Relaxed structures from a DFT study of these cases:
- an O vacancy near the interface of amorphous Al2O3 on amorphous InGa3Zn2O8
- an O vacancy with added 2 H near the interface of amorphous Al2O3 on amorphous InGa3Zn2O8

They can include metastable forms and reference structures, such as a clean host or a free molecule. Learned potentials proposed many of the starting structures, and made any amorphous part.

A periodic cell (Al52Ga30H2In10O157Zn20, charge +2), relaxed in r2SCAN:
271
Lattice="11 0 0 0 11 0 0 0 25.3497" pbc="T T T"
Ga 8.329 3.735 0.106
O 7.847 9.379 0.212
O 0.24 9.863 0.232
In 2.526 3.89 0.363
H 8.643 6.21 0.352
Zn 7.359 0.263 0.66
Zn 3.606 0.71 0.668
O 5.676 7.165 0.748
Ga 3.523 7.36 0.937
Ga 5.55 5.206 0.969
O 8.939 5.55 1.003
O 1.561 7.763 1.026
Ga 9.547 9.172 0.964
O 3.692 5.475 1.09
O 5.764 3.171 1.182
In 0.23 6.229 1.477
Zn 10.976 2.854 1.604
O 9.032 2.957 1.583
O 3.255 10.1 1.65
O 0.281 0.938 1.698
O 2.924 2.298 1.662
Zn 1.381 10.123 1.91
O 8.92 10.579 2.136
O 6.196 0.348 2.199
O 9.884 7.788 2.271
O 0.713 4.403 2.42
Ga 6.019 2.106 2.626
O 3.937 7.829 2.722
O 6.012 5.5 2.8
Zn 8.335 6.442 2.897
O 7.264 8.021 3.099
Ga 10.181 0.414 3.202
Zn 8.771 3.619 3.338
Ga 5.623 7.29 3.304
Ga 3.813 9.826 3.381
Ga 2.822 2.035 3.467
In 7.242 10.042 3.507
O 0.325 9.892 3.587
O 0.93 6.718 3.69
O 7.295 2.446 3.895
O 4.634 2.544 3.866
Zn 4.78 4.591 3.936
Ga 10.731 8.121 3.938
O 2.789 0.317 4.008
Ga 1.274 4.763 4.131
O 9.976 1.952 4.25
O 8.735 5.227 4.309
Zn 2.789 7.126 4.262
O 5.365 9.746 4.36
O 1.773 2.926 4.638
O 3.085 5.228 4.64
O 8.705 10.727 4.882
O 2.903 8.905 4.973
O 5.111 7.213 5.119
Zn 1.596 10.374 5.135
Ga 8.27 1.544 5.222
Ga 5.439 2.439 5.591
O 5.888 4.242 5.621
O 10.027 8.002 5.589
O 0.513 4.716 5.843
Zn 10.662 2.931 5.927
Ga 4.564 8.847 5.948
O 6.608 1.104 6.053
In 7.777 4.987 6.244
Zn 4.77 5.879 6.406
O 8.719 2.867 6.501
In 2.407 3.843 6.606
Zn 10.733 6.351 6.622
In 9.14 9.594 6.684
O 0.539 10.296 6.679
O 4.014 2.424 6.757
O 4.496 10.447 6.956
O 7.097 9.177 7.158
O 1.363 7.062 7.417
Ga 6.273 10.796 7.382
O 0.917 2.456 7.464
O 9.187 5.725 7.482
O 6.296 6.026 7.616
O 3.633 5.095 7.742
Zn 1.458 0.574 7.815
O 4.204 8.05 7.756
Ga 0.859 8.739 7.766
O 8.882 0.263 8.07
O 10.112 8.81 8.436
Ga 4.435 1.925 8.475
In 8.033 2.211 8.501
O 6.123 1.175 8.668
Zn 2.892 6.717 8.703
Ga 3.84 9.796 8.656
In 6.186 7.83 8.751
O 3.144 0.739 8.907
Ga 5.443 4.841 8.936
O 2.008 9.556 8.891
O 7.122 4.013 9.03
Ga 0.362 2.749 9.257
Zn 8.774 5.138 9.266
O 9.633 3.224 9.526
O 5.504 9.728 9.554
O 0.26 0.877 9.719
O 4.51 3.307 9.669
O 1.64 3.967 9.788
Ga 9.594 10.94 9.787
O 4.858 6.316 9.942
Ga 9.505 7.904 9.909
O 7.786 7.294 9.95
O 10.088 6.233 10.345
Zn 1.929 0.072 10.404
O 8.197 1 10.548
Zn 6.287 0.237 10.56
O 2.128 6.959 10.594
Ga 3.088 3.357 10.829
O 9.805 9.475 10.964
In 0.783 5.428 11.147
O 3.029 9.813 11.308
O 2.449 1.774 11.536
In 9.129 2.582 11.664
Zn 7.846 6.308 11.733
Ga 4.441 6.376 11.753
O 10.996 3.529 11.947
Ga 2.216 8.309 11.89
O 5.314 1.027 12.041
O 3.521 4.694 12.035
O 8.22 4.46 12.138
O 6.085 6.905 12.393
Zn 3.692 0.153 12.551
O 10.295 1.095 12.822
Ga 1.08 1.565 12.818
Ga 9.862 9.103 12.824
O 8.507 7.841 12.937
O 3.498 7.472 12.972
O 0.645 8.334 12.975
O 0.637 5.642 13.259
Ga 6.176 1.869 13.394
O 1.967 0.066 13.496
Ga 6.747 8.24 13.526
O 8.025 2.117 13.614
O 5.982 3.682 13.65
Al 0.055 4.056 13.664
Zn 4.105 4.146 13.763
Al 7.823 4.088 13.826
O 6.565 10.035 13.761
O 1.282 2.864 14.075
Al 0.723 7.056 14.25
O 9.722 10.028 14.406
Ga 9.448 0.948 14.582
O 9.556 4.036 14.586
O 7.508 5.599 14.787
Al 3.754 7.497 14.818
O 4.22 5.703 15.016
O 5.518 1.36 15.101
O 5.79 7.61 15.081
O 3.377 9.305 15.073
Al 2.007 10.47 15.136
O 2.101 6.786 15.259
O 10.35 7.279 15.294
Al 6.487 10.845 15.297
O 3.301 3.429 15.497
Al 5.893 5.78 15.622
Al 8.801 6.482 15.712
Al 1.459 2.507 15.847
O 8.084 0.363 15.9
O 10.557 1.904 15.898
Al 2.565 5.125 15.879
Al 9.968 8.989 15.897
O 2.301 0.952 16.034
O 0.685 9.649 16.044
O 0.86 4.277 16.148
O 8.298 8.209 16.072
Al 4.811 2.697 16.155
Al 9.891 3.59 16.397
O 5.86 4.115 16.48
O 5.766 9.811 16.509
Al 6.62 8.213 16.708
Al 4.094 9.374 16.711
O 8.174 2.873 16.929
O 9.058 5.194 16.932
O 4.104 7.66 16.986
O 6.744 6.365 17.176
Al 7.395 4.414 17.352
Al 8.06 1.217 17.459
O 4.367 1.932 17.643
O 2.704 5.315 17.619
O 2.936 10.188 17.643
O 1.609 2.52 17.813
Al 1.177 9.608 17.78
Al 2.741 1.014 17.909
Al 2.954 6.987 18.134
Al 1.259 4.343 18.235
O 10.275 9.098 18.153
O 6.621 0.632 18.319
O 10.369 3.466 18.264
O 1.484 7.949 18.263
O 6.945 8.544 18.434
O 9.433 0.811 18.503
O 0.964 0.194 18.613
Al 0.001 1.805 18.572
O 0.21 5.723 18.663
Al 7.35 6.846 18.903
Al 9.559 5.051 19.02
Al 10.84 7.433 19
O 7.617 4.736 19.091
O 9.08 6.855 19.135
Al 5.195 1.545 19.18
Al 6.468 10.071 19.314
Al 9.533 10.237 19.351
O 4.838 9.342 19.64
O 3.478 0.917 19.666
O 3.584 6.804 19.753
O 1.995 4.229 20.02
O 6.026 2.892 20.115
O 6.071 6.429 20.062
O 8.021 10.046 20.226
O 0.536 1.889 20.299
Al 1.065 0.141 20.484
Al 6.228 4.69 20.474
O 5.777 0.433 20.611
Al 5.001 7.807 20.588
O 2.187 9.733 20.616
O 0.261 7.5 20.739
Al 3.875 10.451 20.666
O 9.831 4.762 20.814
Al 3.044 5.475 20.755
O 10.508 10.32 20.791
Al 1.427 3.049 21.215
Al 6.604 1.781 21.435
O 4.474 4.602 21.372
Al 1.843 8.126 21.526
Al 0.196 5.827 21.622
O 6.324 8.484 21.681
O 8.306 2.23 21.92
O 1.968 6.265 21.898
O 3.707 8.215 21.851
Al 7.665 9.517 21.871
O 7.262 4.821 22.009
Al 8.845 3.977 22.05
O 2.79 2.407 22.219
O 1.089 0.361 22.301
O 0.629 4.041 22.404
O 4.003 10.907 22.505
Al 4.215 3.372 22.614
Al 10.714 10.155 22.581
O 9.174 9.05 22.718
O 5.706 2.422 22.833
O 7.179 0.048 22.851
Al 2.565 0.811 23.032
O 10.262 6.138 23.102
O 0.899 8.803 23.108
Al 8.48 1.249 23.425
Al 6.692 5.727 23.423
Al 4.428 7.947 23.392
O 5.147 6.397 23.475
Al 5.464 10.799 23.52
Al 9.388 7.523 23.561
O 9.29 3.805 23.83
O 10.003 0.452 23.854
Al 0.041 4.18 24.024
O 7.75 7.027 24.101
O 5.551 9.154 24.14
O 4.097 3.459 24.384
O 3.164 8.158 24.611
O 2.124 0.526 24.7
Al 5.734 2.603 24.742
O 7.601 1.913 24.842
O 6.701 4.541 24.81
Al 1.455 8.649 24.789
O 5.218 0.848 24.925
O 0.5 2.658 24.996
Al 0.382 0.809 25.129
O 0.958 5.194 25.136
H 9.983 7.85 25.108
Al 6.681 8.164 25.057

A periodic cell (Al52Ga30H2In10O157Zn20, charge +2), relaxed in r2SCAN:
271
Lattice="11 0 0 0 11 0 0 0 25.3497" pbc="T T T"
Ga 8.412 3.895 0.181
O 7.865 9.359 0.227
O 0.279 9.773 0.349
In 2.587 3.893 0.44
Zn 7.53 0.289 0.702
Zn 3.693 0.605 0.717
O 5.636 7.188 0.771
Ga 5.606 5.194 0.983
Ga 3.571 7.315 1.031
Ga 9.558 9.071 0.991
O 8.943 5.509 1.052
In 10.967 6.085 1.117
O 5.765 3.157 1.204
O 3.761 5.433 1.161
O 1.645 7.402 1.413
O 2.925 2.183 1.628
O 9.085 2.854 1.55
O 3.244 9.985 1.637
Zn 0.028 2.815 1.679
O 0.26 0.896 1.752
O 6.217 0.317 2.144
Zn 1.422 10.279 2.091
O 8.942 10.533 2.138
O 0.802 4.451 2.314
O 9.945 7.725 2.277
H 1.574 7.285 2.394
Ga 6.044 2.065 2.618
O 6.056 5.485 2.819
Zn 8.334 6.355 2.766
O 3.976 7.795 2.829
O 7.311 7.978 3.143
Ga 10.133 0.347 3.304
Zn 8.786 3.592 3.285
Ga 5.673 7.257 3.379
Ga 3.828 9.732 3.402
Ga 2.846 1.998 3.456
In 7.25 10.01 3.483
O 0.297 9.845 3.657
O 2.705 0.244 3.893
O 7.314 2.411 3.887
O 4.651 2.486 3.867
Zn 4.819 4.544 3.927
O 1.055 6.779 3.879
Ga 10.711 8.051 3.962
Ga 1.305 4.808 4.06
O 9.986 1.942 4.27
O 8.75 5.191 4.279
O 5.393 9.778 4.367
O 1.776 2.935 4.555
Zn 2.884 7.109 4.566
O 3.137 5.178 4.665
O 8.724 10.725 4.859
O 2.985 8.943 5.07
Ga 8.276 1.545 5.248
O 5.147 7.221 5.191
Zn 1.607 10.331 5.167
Ga 5.466 2.407 5.602
O 5.923 4.216 5.619
O 9.98 7.964 5.603
O 0.533 4.717 5.782
Zn 10.679 2.949 5.901
Ga 4.693 8.903 6.006
O 6.641 1.094 6.097
In 7.831 4.983 6.203
Zn 4.835 5.83 6.438
O 8.741 2.864 6.526
In 2.428 3.869 6.547
Zn 10.763 6.336 6.614
O 4.012 2.43 6.73
In 9.113 9.559 6.679
O 0.51 10.306 6.681
O 4.556 10.498 6.994
O 7.053 9.148 7.097
O 0.944 2.472 7.434
O 1.397 7.087 7.366
O 9.226 5.686 7.482
Ga 6.34 10.807 7.505
O 6.342 5.992 7.65
O 3.621 5.112 7.732
Zn 1.463 0.58 7.8
O 4.239 8.082 7.803
Ga 0.858 8.746 7.761
O 8.762 0.212 8.095
O 10.114 8.798 8.429
Ga 4.426 1.954 8.457
In 8.048 2.256 8.532
O 6.13 1.264 8.696
Zn 2.896 6.72 8.702
Ga 3.862 9.829 8.668
In 6.199 7.828 8.76
O 3.147 0.761 8.897
O 2.018 9.582 8.858
Ga 5.492 4.846 8.995
Ga 0.385 2.764 9.221
O 7.158 4.034 9.162
Zn 8.795 5.165 9.281
O 9.672 3.247 9.542
O 5.59 9.808 9.5
O 0.249 0.88 9.67
O 4.498 3.335 9.656
O 1.627 3.986 9.807
Ga 9.574 10.967 9.798
Ga 9.521 7.929 9.93
O 4.874 6.331 9.957
O 7.797 7.332 9.96
Zn 1.921 0.076 10.377
O 10.087 6.256 10.374
Zn 6.311 0.311 10.575
O 8.218 1.059 10.562
O 2.102 6.965 10.578
Ga 3.083 3.375 10.826
O 9.814 9.506 10.968
In 0.767 5.423 11.195
O 3.058 9.815 11.256
O 2.444 1.771 11.489
In 9.171 2.64 11.691
Zn 7.868 6.339 11.742
Ga 4.463 6.388 11.768
Ga 2.219 8.323 11.86
O 5.316 1.066 12.047
O 3.541 4.705 12.034
O 0.02 3.562 12.056
O 8.215 4.493 12.14
O 6.102 6.934 12.402
Zn 3.692 0.175 12.511
O 10.293 1.075 12.801
Ga 1.069 1.567 12.772
Ga 9.877 9.149 12.837
O 8.525 7.878 12.944
O 3.506 7.501 12.952
O 0.656 8.37 12.964
O 0.692 5.679 13.292
Ga 6.191 1.898 13.4
O 1.975 0.057 13.452
Ga 6.765 8.271 13.533
O 8.038 2.141 13.614
O 5.993 3.708 13.666
Al 0.167 4.097 13.834
Al 7.836 4.121 13.828
Zn 4.108 4.155 13.764
O 6.575 10.065 13.759
O 1.374 2.808 14.034
Al 0.74 7.11 14.258
O 9.729 10.054 14.433
Ga 9.456 0.971 14.577
O 9.551 4.057 14.585
O 7.514 5.633 14.792
Al 3.77 7.534 14.792
O 4.219 5.735 15
O 5.527 1.388 15.104
O 5.79 7.641 15.083
O 3.413 9.336 15.068
Al 2.035 10.493 15.101
O 2.122 6.861 15.269
O 10.365 7.314 15.306
Al 6.492 10.87 15.297
O 3.317 3.465 15.508
Al 5.892 5.814 15.617
Al 8.814 6.517 15.705
Al 1.518 2.538 15.805
Al 2.553 5.174 15.847
O 8.082 0.404 15.898
O 10.573 1.936 15.894
O 0.847 4.329 15.87
Al 9.984 9.019 15.933
O 2.332 0.968 16.017
O 0.725 9.667 16.015
Al 4.829 2.732 16.149
O 8.301 8.235 16.074
Al 9.878 3.618 16.374
O 5.863 4.153 16.478
O 5.783 9.836 16.515
Al 6.629 8.236 16.718
Al 4.113 9.39 16.712
O 8.174 2.917 16.944
O 9.066 5.233 16.935
O 4.12 7.681 17.016
O 6.738 6.395 17.183
Al 7.391 4.465 17.351
Al 8.049 1.255 17.452
O 4.386 1.971 17.641
O 2.65 5.34 17.597
O 2.972 10.221 17.649
O 1.633 2.595 17.745
Al 1.214 9.643 17.743
Al 2.764 1.051 17.879
Al 2.95 7.008 18.141
O 10.27 9.14 18.087
O 10.416 3.517 18.211
O 6.623 0.663 18.327
Al 1.292 4.362 18.341
O 1.486 7.989 18.259
O 6.943 8.57 18.447
O 0.986 0.237 18.549
O 9.44 0.847 18.469
Al 0.01 1.832 18.485
O 0.233 5.754 18.683
Al 7.345 6.87 18.919
Al 9.562 5.092 18.992
Al 10.845 7.473 18.985
O 7.613 4.796 19.09
O 9.088 6.899 19.109
Al 5.21 1.597 19.183
Al 6.462 10.097 19.324
Al 9.523 10.269 19.306
O 3.47 0.982 19.657
O 4.828 9.368 19.66
O 3.56 6.827 19.776
O 2.042 4.226 20.044
O 6.045 2.934 20.123
O 6.068 6.468 20.098
O 0.562 1.928 20.209
O 8.028 10.092 20.217
Al 1.074 0.185 20.428
Al 6.247 4.724 20.504
O 5.767 0.479 20.614
Al 4.989 7.845 20.631
O 2.204 9.786 20.609
Al 3.885 10.519 20.641
O 0.257 7.56 20.722
O 10.523 10.354 20.729
O 9.826 4.777 20.765
Al 3.041 5.504 20.803
Al 1.436 3.027 21.206
Al 6.626 1.822 21.448
O 4.473 4.627 21.405
Al 1.831 8.162 21.509
Al 0.132 5.873 21.607
O 6.307 8.562 21.681
O 8.326 2.275 21.947
O 1.902 6.267 21.903
O 3.674 8.19 21.914
Al 7.671 9.559 21.864
O 7.276 4.849 22.044
Al 8.903 4.056 22.101
O 1.044 0.479 22.25
O 2.788 2.429 22.275
O 0.547 3.972 22.358
Al 10.69 10.199 22.515
O 3.986 10.911 22.483
Al 4.228 3.397 22.653
O 9.184 9.082 22.696
O 5.721 2.456 22.841
O 7.178 0.07 22.853
Al 2.547 0.799 23.006
O 10.064 6.155 22.974
O 0.949 8.946 23.043
Al 6.651 5.748 23.446
Al 8.481 1.299 23.458
O 5.07 6.364 23.527
Al 4.335 7.907 23.485
Al 5.46 10.784 23.5
Al 9.285 7.537 23.557
O 9.99 0.42 23.896
O 9.356 3.705 23.886
Al 0.134 3.853 24.015
O 7.638 7.112 24.03
O 5.469 9.15 24.176
O 4.118 3.471 24.418
O 2.075 0.11 24.628
Al 1.677 9.25 24.619
O 3.055 8.145 24.737
Al 5.765 2.592 24.759
O 6.724 4.553 24.831
O 5.132 0.865 24.863
O 7.574 1.887 24.871
O 0.649 2.448 24.999
O 0.986 5.031 24.99
H 9.985 7.799 25.09
Al 6.654 8.187 25.079
Al 0.324 0.682 25.206

A periodic cell (Al52Ga30H2In10O157Zn20, charge +2), relaxed in r2SCAN:
271
Lattice="11 0 0 0 11 0 0 0 25.3497" pbc="T T T"
Ga 8.434 3.948 0.186
O 7.898 9.38 0.24
In 2.593 3.896 0.419
O 0.246 9.854 0.384
Zn 7.519 0.299 0.713
Zn 3.662 0.621 0.674
O 5.71 7.188 0.772
Ga 3.702 7.345 0.893
Ga 5.611 5.172 0.975
O 1.604 7.625 1.004
Ga 9.579 9.129 1.003
O 3.763 5.474 1.095
O 8.983 5.543 1.071
O 5.758 3.162 1.203
In 0.015 6.119 1.195
O 2.921 2.199 1.63
O 9.049 2.889 1.561
Zn 10.99 2.869 1.644
O 3.199 10.009 1.625
O 0.21 0.97 1.772
H 1.485 7.966 1.901
O 6.198 0.322 2.155
Zn 1.462 10.544 2.175
O 8.916 10.568 2.168
O 0.832 4.45 2.307
O 9.963 7.772 2.274
Ga 6.035 2.072 2.619
O 3.974 7.811 2.725
O 6.041 5.481 2.806
Zn 8.356 6.386 2.773
O 7.312 7.99 3.15
Ga 10.099 0.384 3.329
Zn 8.76 3.616 3.302
Ga 5.67 7.263 3.322
Ga 3.83 9.752 3.362
Ga 2.846 2.044 3.46
In 7.243 10.023 3.495
O 1.03 6.78 3.718
O 0.291 9.893 3.666
O 2.689 0.275 3.872
O 7.298 2.425 3.894
O 4.645 2.503 3.868
Zn 4.818 4.564 3.943
Ga 10.736 8.082 3.959
Ga 1.295 4.825 4.056
O 9.961 1.977 4.298
O 8.727 5.216 4.294
Zn 2.862 7.117 4.362
O 5.372 9.778 4.351
O 1.77 2.954 4.571
O 3.121 5.203 4.642
O 8.712 10.744 4.878
O 2.956 8.931 4.984
O 5.113 7.219 5.126
Zn 1.611 10.335 5.17
Ga 8.255 1.565 5.262
Ga 5.444 2.422 5.607
O 5.895 4.226 5.629
O 10.019 7.994 5.606
O 0.52 4.75 5.772
Zn 10.635 2.998 5.927
Ga 4.637 8.879 5.965
O 6.611 1.095 6.085
In 7.797 5.002 6.219
Zn 4.789 5.878 6.423
O 8.702 2.886 6.541
In 2.41 3.881 6.547
Zn 10.745 6.353 6.63
O 3.986 2.426 6.73
In 9.116 9.576 6.688
O 0.545 10.311 6.705
O 4.517 10.475 6.958
O 7.062 9.161 7.107
O 0.913 2.509 7.443
O 1.376 7.08 7.402
O 9.208 5.699 7.487
Ga 6.296 10.8 7.468
O 6.314 6.011 7.624
O 3.62 5.109 7.732
Zn 1.44 0.623 7.798
O 4.226 8.061 7.756
Ga 0.856 8.747 7.785
O 8.796 0.237 8.088
O 10.105 8.806 8.435
Ga 4.403 1.945 8.457
In 8.025 2.248 8.544
Ga 3.841 9.805 8.639
O 6.105 1.239 8.684
Zn 2.879 6.715 8.719
In 6.189 7.828 8.749
O 3.121 0.74 8.872
O 2.024 9.522 8.916
Ga 5.451 4.847 8.964
O 7.125 4.039 9.119
Ga 0.366 2.771 9.242
Zn 8.773 5.163 9.282
O 5.553 9.789 9.486
O 9.649 3.247 9.554
O 0.252 0.881 9.673
O 4.479 3.323 9.653
O 1.62 3.983 9.82
Ga 9.575 10.966 9.797
O 4.855 6.332 9.946
Ga 9.506 7.925 9.93
O 7.784 7.321 9.953
Zn 1.926 0.053 10.378
O 10.074 6.252 10.377
Zn 6.288 0.291 10.566
O 8.201 1.046 10.557
O 2.109 6.942 10.604
Ga 3.074 3.362 10.838
O 9.805 9.501 10.969
In 0.751 5.417 11.205
O 3.056 9.807 11.289
O 2.442 1.751 11.492
In 9.166 2.621 11.7
Zn 7.86 6.323 11.742
Ga 4.451 6.377 11.764
Ga 2.221 8.311 11.878
O 3.551 4.686 12.041
O 5.315 1.044 12.054
O 0.014 3.547 12.058
O 8.206 4.474 12.142
O 6.094 6.92 12.397
Zn 3.691 0.159 12.537
O 10.292 1.054 12.798
Ga 1.07 1.541 12.777
Ga 9.873 9.131 12.835
O 8.518 7.863 12.94
O 3.504 7.482 12.969
O 0.65 8.348 12.969
O 0.693 5.656 13.299
Ga 6.193 1.872 13.408
O 1.972 0.04 13.475
Ga 6.758 8.252 13.534
O 8.04 2.116 13.619
O 5.997 3.683 13.678
Al 0.169 4.073 13.84
Zn 4.116 4.138 13.771
Al 7.837 4.102 13.833
O 6.573 10.045 13.772
O 1.378 2.784 14.036
Al 0.742 7.088 14.262
O 9.732 10.035 14.431
Ga 9.457 0.952 14.58
O 9.55 4.032 14.587
O 7.518 5.613 14.797
Al 3.77 7.511 14.811
O 4.222 5.712 15.012
O 5.531 1.366 15.115
O 5.797 7.618 15.09
O 3.409 9.315 15.083
Al 2.032 10.471 15.122
O 2.119 6.834 15.278
O 10.365 7.294 15.305
Al 6.495 10.849 15.311
O 3.319 3.439 15.514
Al 5.897 5.789 15.626
Al 8.816 6.495 15.714
Al 1.517 2.511 15.81
Al 2.549 5.145 15.85
O 8.09 0.379 15.908
O 10.577 1.912 15.893
O 0.841 4.301 15.866
Al 9.985 8.998 15.924
O 2.332 0.946 16.034
O 0.716 9.649 16.037
O 8.309 8.217 16.085
Al 4.831 2.709 16.161
Al 9.89 3.598 16.379
O 5.871 4.129 16.489
O 5.783 9.812 16.527
Al 6.634 8.214 16.723
Al 4.111 9.368 16.727
O 8.188 2.892 16.949
O 9.079 5.211 16.941
O 4.117 7.654 17.01
O 6.752 6.37 17.187
Al 7.405 4.438 17.359
Al 8.064 1.232 17.462
O 2.644 5.309 17.598
O 4.389 1.947 17.652
O 2.965 10.195 17.661
O 1.634 2.572 17.76
Al 1.205 9.619 17.769
Al 2.764 1.026 17.898
Al 2.95 6.976 18.137
O 10.287 9.118 18.134
O 10.424 3.496 18.227
O 6.634 0.643 18.329
O 1.495 7.962 18.275
Al 1.307 4.333 18.372
O 9.447 0.826 18.494
Al 0.017 1.812 18.517
O 6.95 8.542 18.452
O 0.99 0.217 18.579
O 0.253 5.727 18.728
Al 7.365 6.844 18.92
Al 9.577 5.066 19.013
Al 10.859 7.453 19.018
O 7.631 4.765 19.097
O 9.104 6.871 19.123
Al 5.215 1.57 19.193
Al 6.471 10.078 19.321
Al 9.533 10.248 19.341
O 4.835 9.35 19.641
O 3.48 0.951 19.67
O 3.599 6.772 19.75
O 6.058 2.905 20.133
O 2.072 4.192 20.062
O 6.095 6.443 20.101
O 0.571 1.911 20.241
O 8.027 10.048 20.229
Al 1.073 0.164 20.461
Al 6.26 4.698 20.511
O 5.778 0.448 20.613
Al 4.996 7.814 20.587
O 2.2 9.766 20.639
Al 3.89 10.481 20.654
O 9.841 4.758 20.789
Al 3.065 5.484 20.81
O 0.263 7.55 20.759
O 10.521 10.34 20.77
Al 1.463 3.001 21.234
O 4.494 4.604 21.42
Al 6.647 1.783 21.452
Al 0.16 5.85 21.623
Al 1.834 8.149 21.566
O 6.286 8.534 21.701
O 8.341 2.265 21.948
O 1.93 6.255 21.904
O 3.694 8.177 21.86
Al 7.671 9.525 21.881
O 7.288 4.834 22.048
Al 8.903 4.031 22.103
O 1.057 0.443 22.281
O 2.807 2.382 22.297
O 0.594 3.975 22.376
O 4.01 10.877 22.501
Al 10.709 10.17 22.563
Al 4.243 3.36 22.653
O 9.19 9.063 22.715
O 7.197 0.076 22.828
O 5.734 2.417 22.843
Al 2.559 0.744 23.038
O 10.125 6.136 23.012
O 0.959 8.906 23.139
Al 6.687 5.754 23.444
Al 4.472 7.981 23.387
Al 8.495 1.291 23.46
O 5.125 6.404 23.524
Al 5.493 10.818 23.507
Al 9.352 7.527 23.585
O 9.997 0.424 23.896
O 9.36 3.716 23.89
Al 0.135 3.904 24.023
O 7.696 7.097 24.037
O 5.585 9.184 24.166
O 4.145 3.477 24.415
O 2.081 0.112 24.672
O 3.219 8.22 24.653
Al 5.788 2.59 24.761
O 6.744 4.557 24.834
Al 1.665 9.106 24.786
O 5.146 0.871 24.88
O 7.581 1.875 24.868
O 0.641 2.476 25.001
O 0.989 5.06 25.026
H 10.015 7.829 25.106
Al 6.725 8.188 25.073
Al 0.332 0.694 25.194
